Relaxed structures: amorphous SiO2/HfO2 with an oxide layer of 75% Zr and 25% W

Each slab has the added oxide between SiO2 below and HfO2 above. Learned potentials melted, quenched and relaxed it. DFT then relaxed only its middle, for up to 12 steps.

A slab (Hf24O114Si24W2Zr6), relaxed in r2SCAN:
170
Lattice="10.5 0 0 0 10.5 0 0 0 30" pbc="T T F"
O 0.84 8.941 5.392
O 9.098 7.178 5.634
O 5.346 7.885 5.711
O 3.725 9.862 5.655
O 6.382 10.398 5.846
O 8.989 4.465 5.896
O 1.665 0.791 5.958
O 8.192 1.866 6.051
O 2.261 3.598 6.123
O 4.191 5.452 6.087
O 6.791 5.821 6.112
Si 2.143 9.735 6.096
Si 9.937 8.491 6.171
Si 5.168 9.394 6.279
O 8.937 9.77 6.26
Si 8.383 5.905 6.381
Si 5.375 6.476 6.509
Si 7.77 0.373 6.559
Si 1.586 2.216 6.721
Si 9.028 3.075 6.748
O 0.037 2.566 6.927
Si 2.922 4.879 6.915
O 1.899 6.135 7.154
O 2.336 8.826 7.457
O 10.449 7.977 7.625
Si 1.474 7.513 7.933
O 5.347 9.317 7.907
O 8.534 5.994 8.006
O 2.355 1.893 8.107
O 5.153 6.781 8.106
O 7.542 0.557 8.155
O 8.458 3.424 8.246
O 3.437 4.273 8.346
Si 5.214 8.133 9.022
Si 8.52 4.809 9.116
O 9.861 1.78 9.247
Si 2.932 2.97 9.161
Si 8.758 0.56 9.353
O 1.715 7.051 9.462
O 9.834 9.819 9.511
O 7.049 4.961 9.877
O 6.598 8.284 9.941
O 1.558 3.297 10.023
O 4.035 8.08 10.117
O 4.015 2.407 10.184
O 9.721 4.953 10.155
Si 0.332 2.326 10.444
O 1.827 9.329 10.481
Si 2.495 7.879 10.623
Si 0.401 9.977 10.768
O 8.204 0.664 10.875
O 0.883 0.977 11.122
O 6.457 2.469 11.063
O 8.664 6.951 11.201
Si 7.238 7.747 11.333
Si 6.45 5.07 11.392
Si 4.933 2.708 11.465
O 9.861 2.947 11.58
Si 9.245 5.495 11.613
O 5.058 4.327 11.779
O 6.197 6.601 11.86
Zr 8.103 2.216 12.067
O 2.251 7.298 12.104
O 10.218 9.333 12.074
O 7.886 4.595 12.188
O 7.595 8.816 12.499
O 4.481 1.797 12.727
O 10.344 5.46 12.763
Si 9.082 9.045 13.189
O 6.752 1.396 13.854
Zr 1.225 7.344 13.869
O 9.7 7.826 14.008
Si 5.101 1.081 14.066
O 8.91 2.545 14.066
O 8.865 10.397 14.103
O 5.002 9.979 14.183
Zr 9.853 4.56 14.568
O 1.499 9.138 14.564
Si 8.168 1.221 14.681
O 0.911 5.673 15.145
O 3.18 7.036 15.145
O 8.348 5.543 15.157
O 4.6 1.882 15.376
Zr 4.62 8.398 15.438
O 2.169 1.212 15.851
O 0.169 3.16 16.002
O 8.1 1.331 16.273
Zr 1.545 9.707 16.447
O 2.926 3.982 16.497
O 3.556 9.484 16.534
O 6.017 7.465 16.653
W 3.257 2.259 16.756
Zr 2.297 6.05 16.825
O 5.982 4.425 16.877
Hf 7.336 5.844 16.871
O 1.026 7.727 16.987
O 0.011 0.624 17.069
W 9.478 2.405 17.078
O 8.488 3.858 17.247
O 4.711 2.001 17.966
O 3.766 6.445 18.188
O 8.878 6.394 18.233
O 2.194 2.006 18.348
O 1.313 5.715 18.618
Hf 5.763 3.8 18.739
O 6.866 9.331 18.747
O 1.752 9.596 18.657
O 9.927 2.351 18.846
O 9.68 9.241 18.842
O 7.031 2.162 18.863
O 6.498 5.784 18.892
Hf 0.052 7.395 18.886
O 4.412 9.37 18.891
Hf 5.424 7.634 19.02
Hf 0.251 0.426 19.146
Hf 5.671 0.48 19.155
O 3.996 4.048 19.716
Hf 2.721 5.821 20.123
Hf 2.804 2.439 20.288
Hf 8.087 5.821 20.271
Hf 2.95 9.344 20.264
Hf 8.18 9.256 20.296
O 4.066 0.798 20.39
Hf 8.334 2.498 20.397
O 9.238 4.244 20.395
O 9.242 0.588 20.509
O 4.013 7.473 20.495
O 1.479 7.579 20.532
O 9.281 7.445 20.559
O 1.527 0.648 20.735
O 6.717 3.989 20.683
O 6.711 7.622 20.696
O 6.737 0.448 20.806
O 1.69 4.072 20.79
O 2.645 2.321 22.395
O 7.894 2.332 22.387
O 2.647 5.827 22.393
O 7.897 5.818 22.386
O 2.643 9.323 22.394
O 7.892 9.319 22.386
O 0.12 2.325 22.581
O 5.367 2.325 22.581
O 0.123 5.826 22.586
O 5.37 5.823 22.579
O 0.117 9.325 22.58
O 5.366 9.325 22.582
Hf 1.237 0.574 22.877
Hf 6.483 0.575 22.869
Hf 1.239 4.074 22.877
Hf 6.491 4.074 22.872
Hf 1.239 7.575 22.879
Hf 6.486 7.574 22.869
Hf 3.905 2.322 23.977
Hf 9.152 2.324 23.97
Hf 3.907 5.822 23.975
Hf 9.152 5.822 23.973
Hf 3.902 9.322 23.977
Hf 9.15 9.322 23.97
O 2.611 0.573 24.349
O 7.86 0.576 24.335
O 2.616 4.076 24.347
O 7.863 4.076 24.348
O 7.861 7.571 24.338
O 5.053 0.574 24.401
O 10.3 0.574 24.399
O 5.058 4.073 24.399
O 10.305 4.072 24.401
O 2.613 7.576 24.35
O 5.056 7.573 24.398
O 10.302 7.575 24.402

A slab (Hf24O114Si24W2Zr6), relaxed in r2SCAN:
170
Lattice="10.5 0 0 0 10.5 0 0 0 30" pbc="T T F"
O 9.739 0.756 5.407
O 1.187 9.284 5.537
O 9.006 8.667 5.735
O 8.738 3.546 5.834
O 8.251 6.157 5.819
Si 10.173 9.781 5.993
O 3.973 8.956 6.136
O 2.245 6.961 6.194
O 6.047 0.08 6.252
Si 9.345 2.083 6.318
O 5.645 2.652 6.344
O 3.972 4.904 6.343
O 6.487 8.022 6.405
Si 2.411 8.58 6.409
Si 8.047 7.609 6.532
Si 8.325 4.835 6.756
Si 5.438 9.182 6.812
O 3.032 2.526 6.862
O 0.265 2.458 6.984
Si 4.377 3.445 6.975
Si 6.451 1.424 7.056
Si 2.793 5.747 7.122
O 8.058 1.578 7.178
Si 1.647 2.975 7.616
O 1.712 4.614 7.594
O 6.914 4.845 7.602
O 10.213 9.863 7.614
O 9.506 5.06 7.868
O 2.159 9.079 7.945
O 8.411 7.379 8.141
O 3.34 6.514 8.435
O 4.755 3.789 8.536
O 0.404 7.352 8.538
O 5.422 9.258 8.455
O 5.941 1.275 8.589
Si 0.667 8.96 8.558
Si 9.608 6.411 8.767
O 1.731 2.239 9.045
Si 6.05 4.673 8.983
Si 5.359 0.026 9.466
O 5.436 5.984 9.764
O 3.788 0.16 9.889
O 9.786 3.036 9.892
Si 3.925 6.598 9.943
O 7.164 4.017 9.953
O 1.217 9.388 10.064
Si 0.698 2.33 10.323
O 9.217 6.256 10.289
O 3.678 8.127 10.402
Si 2.815 9.502 10.538
Si 8.402 3.346 10.742
O 6.324 10.339 10.765
O 0.263 1.043 11.203
O 3.182 5.783 11.167
O 7.755 1.988 11.286
O 1.716 3.142 11.268
Si 9.522 5.829 11.817
Si 7.297 0.55 11.858
O 8.916 4.318 11.93
O 0.645 5.899 11.869
O 2.793 9.883 12.108
O 8.678 10.252 12.185
Si 2.14 5.751 12.398
O 4.219 2.88 12.465
Si 10.023 0.587 12.604
Si 2.613 2.935 12.573
O 8.883 6.73 12.946
O 6.503 0.811 13.251
O 2.217 4.352 13.272
O 2.182 1.647 13.447
O 0.569 10.136 13.442
Si 2.162 10.497 13.449
O 9.642 1.893 13.476
O 2.389 6.658 13.752
Zr 5.308 2.186 13.979
O 3.104 10.041 14.674
O 8.396 4.54 14.921
Hf 8.709 6.588 14.93
O 0.232 6.995 15.213
O 6.933 7.412 15.206
Zr 9.658 2.794 15.267
O 5.919 3.497 15.253
W 1.841 5.623 15.288
O 0.617 4.301 15.45
O 4.222 1.625 15.553
O 3.244 4.581 15.611
O 9.922 1.057 16.166
O 8.989 8.671 16.179
O 5.143 9.727 16.38
W 3.558 0.053 16.534
Hf 7.201 4.407 16.689
Zr 0.341 8.444 16.718
Zr 6.979 8.704 16.685
O 1.791 9.942 16.686
O 2.023 6.547 16.821
O 8.377 2.777 16.919
Hf 4.392 3.417 16.941
O 5.398 5.327 17.02
O 8.569 5.962 16.963
O 3.159 1.666 17.605
Hf 9.025 1.092 18.003
O 5.98 2.961 17.994
O 7.566 10.131 18.206
O 6.72 7.638 18.304
O 0.18 7.363 18.425
O 3.501 9.869 18.404
O 0.275 2.039 18.525
O 3.421 4.38 18.523
O 0.001 9.942 18.487
O 0.208 4.797 18.675
O 7.226 4.936 18.836
O 3.663 7.096 18.751
Zr 1.733 0.676 18.881
Hf 5.387 6.088 18.947
Hf 1.913 6.05 19
Zr 9.012 5.969 18.952
O 8.592 2.299 19.69
Hf 6.854 3.256 20.06
Hf 0.076 3.366 20.095
O 8.756 7.557 20.146
Hf 3.754 8.652 20.137
Hf 7.079 8.987 20.061
Hf 10.485 8.712 20.169
O 1.964 2.172 20.272
Hf 3.631 3.285 20.268
O 1.786 7.524 20.35
O 5.238 2.188 20.38
O 5.487 7.531 20.415
O 5.258 4.778 20.541
O 1.81 10.018 20.541
O 1.871 4.749 20.611
O 9.005 4.713 20.621
O 5.364 9.979 20.561
O 8.858 10.014 20.637
O 0.081 3.615 22.245
O 3.606 3.616 22.248
O 0.096 8.866 22.243
O 3.616 8.868 22.241
O 7.106 8.865 22.246
O 7.094 3.614 22.251
O 0.097 0.894 22.436
O 3.601 0.895 22.434
O 7.1 0.895 22.443
O 0.098 6.141 22.443
O 3.604 6.143 22.444
O 7.1 6.144 22.449
Hf 1.849 5.035 22.728
Hf 5.352 5.03 22.737
Hf 8.846 5.029 22.734
Hf 1.85 10.285 22.721
Hf 5.352 10.28 22.724
Hf 8.848 10.28 22.727
Hf 0.093 2.367 23.828
Hf 3.598 2.366 23.829
Hf 7.096 2.367 23.836
Hf 0.102 7.619 23.829
Hf 3.607 7.621 23.828
Hf 7.104 7.621 23.835
O 1.847 1.226 24.246
O 1.84 3.665 24.195
O 5.346 3.663 24.213
O 8.839 3.664 24.212
O 1.857 8.919 24.192
O 5.357 8.917 24.204
O 8.853 8.916 24.206
O 5.343 1.22 24.252
O 8.849 1.221 24.254
O 1.853 6.479 24.252
O 5.351 6.475 24.26
O 8.855 6.473 24.258

A slab (Hf24O114Si24W2Zr6), relaxed in r2SCAN:
170
Lattice="10.5 0 0 0 10.5 0 0 0 29" pbc="T T F"
O 8.508 2.124 5.035
O 8 7.351 5.046
O 0.157 7.94 5.002
O 2.84 7.321 5.085
O 0.565 1.267 5.189
O 5.411 6.386 5.25
O 2.162 9.77 5.199
O 5.884 2.443 5.274
O 3.276 1.653 5.406
O 7.429 4.682 5.403
O 9.048 9.944 5.401
Si 1.643 8.293 5.582
Si 9.534 1 5.668
Si 7.337 3.072 5.708
Si 6.974 6.236 5.721
Si 9.2 8.319 5.652
Si 1.981 0.748 5.815
Si 3.934 6.487 5.944
Si 4.66 1.943 6.224
O 3.195 5.057 6.169
O 4.979 0.571 7.04
O 1.437 8.235 7.179
O 9.583 1.3 7.271
O 7.467 2.858 7.316
O 4.41 3.12 7.313
O 7.012 6.582 7.323
O 9.196 7.953 7.255
O 4.149 7.168 7.386
O 1.915 0.639 7.46
Si 3.121 4.091 7.457
O 1.792 3.168 7.589
O 7.395 0.229 7.886
Si 8.22 1.629 8.075
Si 5.835 0.018 8.293
Si 8.152 7.243 8.283
Si 1.863 1.843 8.552
O 5.353 9.025 8.665
O 3.132 4.944 8.809
Si 4.303 7.809 8.849
Si 1.408 8.283 8.763
O 8.668 6.049 9.248
O 0.888 6.853 9.341
O 7.687 8.385 9.341
O 2.919 8.512 9.304
O 3.206 1.893 9.496
O 0.464 9.395 9.479
O 5.767 0.939 9.615
O 0.674 1.793 9.628
O 8.463 2.126 9.566
O 4.626 6.624 9.965
Si 3.625 5.339 10.287
Si 8.607 5.773 10.851
Si 0.966 6.574 10.945
Si 7.706 8.623 10.941
Si 3.567 2.415 11.009
O 4.188 3.947 10.958
Si 8.376 2.703 11.076
O 7.987 4.293 11.08
Si 0.185 9.37 11.092
Si 6.045 0.776 11.197
O 2.35 5.783 11.206
Si 0.722 1.757 11.259
O 10.142 5.752 11.4
O 9.09 9.337 11.366
O 6.528 9.685 11.426
O 7.765 7.06 11.552
O 7.208 1.777 11.747
O 9.848 2.466 11.734
O 0.896 8.031 11.689
O 0.76 0.213 11.762
O 4.614 1.382 11.76
O 2.111 2.45 11.77
O 3.866 7.612 12.955
O 8.549 3.784 13.714
W 3.8 7.795 14.644
O 5.471 9.014 14.698
O 2.65 9.234 14.855
O 8.428 9.419 14.884
Zr 7.276 7.8 14.976
O 5.407 6.49 15.097
O 8.264 6.018 15.242
O 2.753 6.351 15.163
W 8.757 4.2 15.337
O 0.541 0.951 15.532
O 0.059 4.347 15.639
Zr 9.227 0.274 16.131
O 8.686 2.419 16.084
O 6.972 4.061 16.372
Zr 1.848 10.332 16.432
Zr 5.268 5.097 16.522
Hf 1.652 5.338 16.496
Zr 5.354 9.894 16.545
O 3.571 4.048 16.587
O 6.873 0.723 16.823
O 0.39 6.778 16.759
O 6.875 8.219 16.796
O 4.012 8.288 16.771
O 3.864 0.843 16.869
O 0.08 9.463 16.92
Hf 7.376 2.43 17.831
O 9.188 1.163 18.192
O 1.677 1.263 18.227
Hf 3.466 2.569 18.171
O 1.647 3.846 18.247
O 2.461 6.273 18.163
O 5.418 6.252 18.21
O 5.447 3.367 18.329
Zr 10.433 7.827 18.336
O 8.706 6.574 18.403
O 2.037 9.046 18.425
O 8.933 3.745 18.467
O 8.717 9.076 18.521
O 5.412 9.198 18.605
Hf 3.691 7.809 18.743
Hf 7.138 7.799 18.812
Hf 0.102 2.555 18.858
O 7.046 1.152 19.599
O 3.785 1.129 19.685
O 0.26 6.332 19.846
Hf 5.439 4.966 19.949
Hf 1.993 5.238 19.918
Hf 8.844 5.204 19.92
Hf 1.878 10.42 19.93
Hf 8.895 10.47 19.933
Hf 5.433 0.067 20.075
O 3.576 3.783 20.17
O 7.02 6.348 20.227
O 0.147 1.16 20.297
O 3.756 6.364 20.263
O 0.153 9.151 20.303
O 0.169 3.859 20.43
O 7.145 3.877 20.429
O 3.608 9.143 20.442
O 7.149 9.157 20.47
O 1.897 5.002 22.065
O 5.394 5.009 22.062
O 8.896 5.003 22.06
O 1.898 10.25 22.064
O 5.395 10.258 22.06
O 8.892 10.254 22.061
O 1.895 2.473 22.256
O 5.394 2.481 22.255
O 8.896 2.476 22.256
O 1.895 7.723 22.258
O 5.395 7.731 22.261
O 8.895 7.726 22.251
Hf 0.146 3.59 22.546
Hf 3.644 3.593 22.546
Hf 7.146 3.594 22.543
Hf 0.146 8.839 22.543
Hf 3.643 8.842 22.548
Hf 7.146 8.844 22.544
Hf 1.894 1.004 23.648
Hf 5.394 1.007 23.645
Hf 8.893 1.005 23.646
Hf 1.894 6.253 23.649
Hf 5.394 6.257 23.649
Hf 8.894 6.256 23.643
O 0.145 4.96 24.017
O 3.646 4.961 24.021
O 7.145 4.962 24.017
O 0.143 10.209 24.015
O 3.646 10.211 24.021
O 7.145 10.212 24.019
O 0.145 2.151 24.075
O 3.644 2.153 24.072
O 7.144 2.154 24.07
O 0.142 7.402 24.072
O 3.643 7.403 24.076
O 7.148 7.404 24.071

A slab (Hf24O114Si24W2Zr6), relaxed in r2SCAN:
170
Lattice="10.5 0 0 0 10.5 0 0 0 30" pbc="T T F"
O 2.934 7.616 5.29
O 2.021 5.082 5.443
O 2.283 10.496 5.658
O 10.009 3.853 5.808
O 4.697 5.555 5.848
Si 3.159 6.142 5.973
O 1.854 2.555 6.063
O 7.084 4.106 6.064
Si 1.091 3.98 6.241
Si 2.674 8.983 6.171
O 6.705 0.15 6.422
Si 2.622 1.268 6.641
O 4.266 1.364 6.629
O 9.384 10.019 6.618
Si 8.585 3.684 6.655
Si 6.032 5.204 6.738
O 4.204 9.258 6.749
Si 5.177 0.056 7.028
O 8.49 2.088 6.998
O 6.965 6.523 6.991
O 1.292 8.655 7.003
Si 8.154 0.487 7.149
O 9.471 7.399 7.221
Si 10.236 8.835 7.414
O 2.877 6.383 7.561
O 1.141 4.42 7.808
O 8.774 4.814 7.835
Si 8.352 6.4 7.854
O 2.164 1.002 8.201
O 5.543 4.683 8.211
Si 2.068 5.465 8.624
O 5.476 10.496 8.591
O 8.065 0.122 8.727
O 10.206 9.215 8.995
O 8.139 7.271 9.233
O 3.296 4.745 9.454
Si 6.69 0.022 9.65
Si 4.869 5.158 9.581
O 1.566 6.638 9.675
O 5.256 6.747 9.703
Si 2.03 1.318 9.8
Si 9.236 8.245 10.006
O 1.201 2.676 10.157
O 1.134 0.107 10.433
O 3.51 1.266 10.449
O 6.724 1.333 10.582
O 3.594 8.408 10.604
O 5.935 9.382 10.698
Si 5.157 7.901 10.827
O 9.231 2.214 10.948
O 5.523 4.468 10.886
Si 2.321 7.39 10.922
O 8.503 9.368 10.937
O 9.834 7.162 11.048
O 10.261 4.587 11.299
Si 0.123 2.993 11.367
Si 7.827 1.893 11.671
O 7.813 5.634 11.779
O 2.943 6.168 11.809
O 1.452 8.375 11.835
Si 9.44 5.841 11.938
Si 1.14 9.974 11.908
Zr 4.246 0.206 11.983
Si 6.605 4.62 12.11
O 5.461 7.4 12.313
O 7.267 3.197 12.396
Si 8.705 9.776 12.537
O 2.307 0.321 12.636
O 8.007 0.713 12.747
O 0.669 2.501 12.785
O 10.283 10.015 12.753
O 5.354 1.338 13.062
W 3.86 5.554 13.31
O 5.655 5.011 13.387
O 9.836 6.065 13.461
O 7.979 8.731 13.482
O 4.128 9.31 13.541
O 2.981 4.13 13.684
Zr 6.033 8.644 14.075
Zr 1.782 1.683 14.354
O 3.457 6.698 14.541
Si 5.284 1.496 14.728
O 3.675 1.657 14.888
O 1.566 10.377 15.059
Zr 2.69 8.819 15.228
O 5.882 10.498 15.226
O 6.091 2.688 15.413
Hf 10.028 6.54 15.377
O 5.764 7.582 15.558
O 1.103 7.702 15.555
O 0.706 2.394 15.889
O 8.382 7.084 16.13
O 10.397 4.893 16.369
O 2.568 4.358 16.679
O 3.815 9.154 16.833
O 5.069 5.17 17.015
W 1.004 3.649 17.183
Hf 6.641 6.614 17.163
O 7.568 4.805 17.274
Hf 5.987 10.22 17.346
Hf 5.959 3.37 17.351
O 7.527 0.851 17.545
O 4.882 1.48 17.48
O 7.18 8.641 17.828
O 1.838 2.423 18.432
Zr 3.458 5.3 18.425
O 9.861 3.233 18.54
O 2.196 7.076 18.581
O 1.245 4.836 18.733
O 4.84 7.03 18.686
Hf 3.4 8.654 18.797
O 4.378 3.543 18.913
O 9.739 6.626 18.922
Hf 8.604 1.564 19.046
O 7.18 3.06 18.954
O 9.649 10.239 18.982
Hf 8.536 4.83 19.139
O 2.28 10.274 19.133
Zr 3.756 1.486 19.154
O 7.281 6.502 19.216
Hf 8.748 8.412 19.161
O 5.038 10.012 19.246
Hf 0.951 6.541 20.171
Hf 1.028 3.363 20.287
O 0.269 8.446 20.352
Hf 5.869 7.241 20.51
Hf 0.708 10.412 20.455
O 2.623 5.069 20.568
O 7.431 8.873 20.601
O 7.701 0.989 20.683
O 2.288 1.721 20.717
O 10.19 1.746 20.702
O 3.546 8.088 20.73
O 10.223 4.937 20.815
O 4.947 1.635 20.86
O 7.765 4.365 20.941
O 5.173 5.634 21.531
Hf 6.13 10.486 21.558
Hf 6.07 3.493 21.74
O 7.507 6.831 21.983
O 5.499 8.346 22.211
O 1.972 10.154 22.209
O 1.607 3.51 22.335
O 1.826 6.77 22.349
O 9.983 10.129 22.333
Hf 3.184 1.518 22.471
Hf 8.789 1.375 22.624
O 4.232 3.336 22.624
Hf 3.126 5.131 22.649
Hf 8.822 5.198 22.589
O 9.869 6.988 22.587
Hf 3.415 8.555 22.658
O 6.867 2.099 22.768
O 9.478 3.294 22.828
O 4.41 10.479 22.896
Hf 8.485 8.498 22.994
O 7.482 10.291 22.992
O 6.913 4.71 23.369
Hf 6.04 6.574 23.448
O 4.045 6.721 23.709
Hf 0.79 10.228 23.922
Hf 0.615 3.343 24.029
Hf 0.729 6.881 24.048
O 2.003 1.56 24.134
O 9.998 1.378 24.316
O 2.084 8.606 24.288
O 1.995 4.985 24.357
O 10.019 5.168 24.369
O 7.315 7.701 24.399
O 10.056 8.638 24.473

A slab (Hf24O114Si24W2Zr6), relaxed in r2SCAN:
170
Lattice="10.5 0 0 0 10.5 0 0 0 30" pbc="T T F"
O 0.076 7.246 5.396
O 2.615 6.814 5.572
O 7.717 6.801 5.925
O 3.907 4.44 5.976
O 1.752 9.341 6.037
O 5.443 2.107 6.062
O 6.523 4.466 6.113
Si 1.427 7.761 6.147
O 3.986 0.092 6.222
O 5.176 6.732 6.214
Si 9.23 7.217 6.325
Si 3.738 6.014 6.404
O 6.92 10.473 6.408
Si 5.208 3.607 6.539
O 9.103 8.836 6.51
Si 5.449 0.635 6.742
Si 6.545 5.991 6.681
Si 2.524 10.424 6.969
O 1.488 1.186 7.195
Si 8.323 10.082 7.178
O 9.348 0.839 7.38
O 10.342 3.313 7.409
O 9.539 5.99 7.369
O 1.266 7.563 7.764
Si 0.108 1.765 7.89
O 3.376 6.123 7.989
O 5.057 3.62 8.156
Si 10.142 4.735 8.19
O 6.45 5.825 8.332
O 5.37 0.556 8.361
O 2.964 9.984 8.488
O 7.96 9.428 8.605
O 1.083 5.178 8.8
Si 2.001 6.512 8.76
Si 5.653 4.68 9.219
Si 4.172 0.146 9.367
O 0.272 1.807 9.522
O 9.206 4.562 9.494
O 10.078 8.666 9.886
O 3.792 1.563 10.055
O 6.68 3.807 10.125
Si 8.612 9.333 10.059
O 1.87 7.275 10.203
O 4.616 5.284 10.259
O 8.501 0.379 10.535
O 4.486 9.637 10.629
Si 0.466 7.764 10.933
Si 9.745 4.87 11.001
Si 0.495 2.27 11.078
O 0.51 3.883 11.239
O 7.816 8.497 11.216
O 10.148 6.39 11.256
Si 3.382 1.908 11.582
O 1.812 1.604 11.697
Si 7.112 3.708 11.664
Si 4.397 4.856 11.807
O 3.63 3.454 11.866
Si 8.459 1.08 11.981
O 8.485 4.495 11.962
O 9.855 1.823 12.133
O 7.238 2.143 12.058
O 0.48 8.63 12.282
Si 4.516 9.804 12.261
O 3.691 6.117 12.411
O 5.911 4.48 12.522
O 4.17 0.88 12.576
Si 7.504 8.979 12.749
O 5.958 9.359 12.815
O 8.368 10.367 13.068
O 3.524 9.012 13.281
O 8.117 8.004 13.867
Zr 3.565 6.915 14.23
Zr 10.159 8.553 14.156
O 0.91 7.002 14.286
O 7.642 3.109 14.691
O 4.533 3.202 14.732
O 2.613 5.186 14.743
O 5.33 6.318 14.745
Hf 6.022 4.427 14.846
O 10.413 4.617 14.752
Si 1.141 5.636 15.14
Zr 3.112 10.156 15.176
O 0.761 9.796 15.314
O 2.272 1.49 15.378
O 7.834 5.463 15.51
W 9.028 3.79 15.654
O 2.873 8.185 15.69
O 9.886 2.196 15.814
O 4.706 0.453 15.953
O 9.62 7.867 16.076
Hf 7.667 7.387 16.371
Zr 3.812 2.5 16.463
O 6.749 9.11 16.483
O 1.156 6.01 16.712
Hf 0.784 1.004 16.838
O 5.793 3.847 16.831
Hf 1.149 8.263 17.012
O 2.354 10.131 17.315
O 9.031 4.213 17.39
O 5.79 6.49 17.417
O 3.487 4.422 17.534
O 2.146 2.099 17.831
Hf 5.913 10.488 17.765
O 10.497 9.721 18.005
O 4.606 1.604 18.178
W 5.23 5.026 18.18
O 8.089 6.902 18.324
O 2.712 7.647 18.253
O 7.376 1.398 18.393
O 10.218 1.716 18.463
Zr 2.163 5.726 18.608
O 0.309 7.083 18.705
Zr 8.943 0.142 19.039
Hf 9.41 5.466 19.048
O 7.219 9.476 19.02
O 4.548 9.622 19.025
Hf 3.038 0.644 19.101
O 0.767 4.475 19.333
O 6.365 4.344 19.411
O 4.054 5.821 19.438
Hf 7.19 2.587 20.148
Hf 3.82 7.967 20.052
Hf 0.226 2.705 20.152
O 8.951 3.893 20.164
Hf 7.567 7.914 20.16
O 2.227 9.456 20.192
Hf 0.597 8.333 20.284
O 9.282 9.206 20.431
O 1.934 1.618 20.527
O 2.056 6.814 20.638
O 5.706 7.323 20.551
O 9.023 1.427 20.653
O 5.736 1.495 20.706
O 9.117 6.63 20.682
O 0.371 2.736 22.308
O 3.862 2.736 22.308
O 7.368 2.732 22.305
O 0.374 7.984 22.289
O 3.857 7.984 22.29
O 7.368 7.978 22.287
O 0.372 0.208 22.491
O 3.868 0.209 22.491
O 7.369 0.204 22.484
O 7.369 5.449 22.491
O 0.369 5.454 22.501
O 3.869 5.455 22.501
Hf 2.119 1.327 22.788
Hf 5.62 1.322 22.783
Hf 9.121 1.321 22.784
Hf 2.119 6.572 22.779
Hf 5.62 6.566 22.775
Hf 9.119 6.565 22.774
Hf 0.369 3.985 23.895
Hf 3.869 3.985 23.894
Hf 7.369 3.983 23.891
Hf 0.371 9.232 23.875
Hf 3.868 9.233 23.876
Hf 7.37 9.23 23.87
O 5.618 7.937 24.241
O 9.121 7.934 24.242
O 2.118 2.689 24.27
O 5.62 2.686 24.261
O 9.119 2.684 24.263
O 2.119 5.134 24.314
O 5.622 5.131 24.313
O 9.116 5.13 24.312
O 2.118 7.939 24.254
O 2.12 10.382 24.307
O 5.622 10.377 24.302
O 9.118 10.375 24.3
